Relaxed point defects in Ba4As2Te (I-42d)

Each is one defect in a periodic cell, named by the atoms that it adds and removes. Nearby atoms may have rearranged, and its site needn't be the most stable one. Unless it was free, the lattice is the bulk crystal's, which may come from another functional.

One Te vacancy (As24Ba48Te11), relaxed in r2SCAN+rVV10:
83
Lattice="10.1051 0 0 0 10.1051 0 0 0 30.1377" pbc="T T T"
Ba 6.897 0.684 0.623
Ba 3.208 9.421 0.623
As 3.729 2.529 1.255
As 6.376 7.576 1.255
Ba 6.815 4.294 1.848
Ba 3.29 5.811 1.848
Te 0 5.053 2.509
Ba 0.75 1.769 3.192
Ba 9.355 8.336 3.192
As 7.588 1.299 3.75
As 2.517 8.806 3.75
Ba 4.329 1.762 4.352
Ba 5.776 8.343 4.352
Te 5.053 5.053 5.016
Ba 8.336 4.324 5.676
Ba 1.769 5.782 5.676
As 1.305 2.524 6.283
As 8.8 7.581 6.283
Ba 8.341 0.739 6.874
Ba 1.764 9.366 6.874
Te 5.053 0 7.526
Ba 4.319 3.285 8.189
Ba 5.787 6.82 8.189
As 7.579 3.749 8.788
As 2.527 6.356 8.788
Ba 0.736 3.289 9.391
Ba 9.369 6.816 9.391
Te 0 0 10.044
Ba 6.818 0.734 10.702
Ba 3.287 9.371 10.702
As 3.748 2.526 11.301
As 6.357 7.579 11.301
Ba 6.817 4.316 11.899
Ba 3.289 5.79 11.899
Te 0 5.053 12.558
Ba 0.736 1.765 13.215
Ba 9.369 8.34 13.215
As 7.579 1.305 13.812
As 2.526 8.8 13.812
Ba 4.317 1.765 14.411
Ba 5.788 8.34 14.411
Te 5.053 5.053 15.069
Ba 8.34 4.317 15.727
Ba 1.765 5.788 15.727
As 1.305 2.526 16.326
As 8.8 7.579 16.326
Ba 8.34 0.736 16.922
Ba 1.765 9.369 16.922
Te 5.053 0 17.58
Ba 4.316 3.289 18.239
Ba 5.79 6.817 18.239
As 7.579 3.748 18.837
As 2.526 6.357 18.837
Ba 0.734 3.287 19.436
Ba 9.371 6.818 19.436
Te 0 0 20.094
Ba 6.816 0.736 20.747
Ba 3.289 9.369 20.747
As 3.749 2.527 21.35
As 6.356 7.579 21.35
Ba 6.82 4.319 21.949
Ba 3.285 5.787 21.949
Te 0 5.053 22.611
Ba 0.739 1.764 23.264
Ba 9.366 8.341 23.264
As 7.581 1.305 23.854
As 2.524 8.8 23.854
Ba 4.324 1.769 24.461
Ba 5.782 8.336 24.461
Te 5.053 5.053 25.122
Ba 8.343 4.329 25.786
Ba 1.762 5.776 25.786
As 1.299 2.517 26.388
As 8.806 7.588 26.388
Ba 8.336 0.75 26.945
Ba 1.769 9.355 26.945
Te 5.053 0 27.628
Ba 4.294 3.29 28.29
Ba 5.811 6.815 28.29
As 7.576 3.729 28.883
As 2.529 6.376 28.883
Ba 0.684 3.208 29.515
Ba 9.421 6.897 29.515
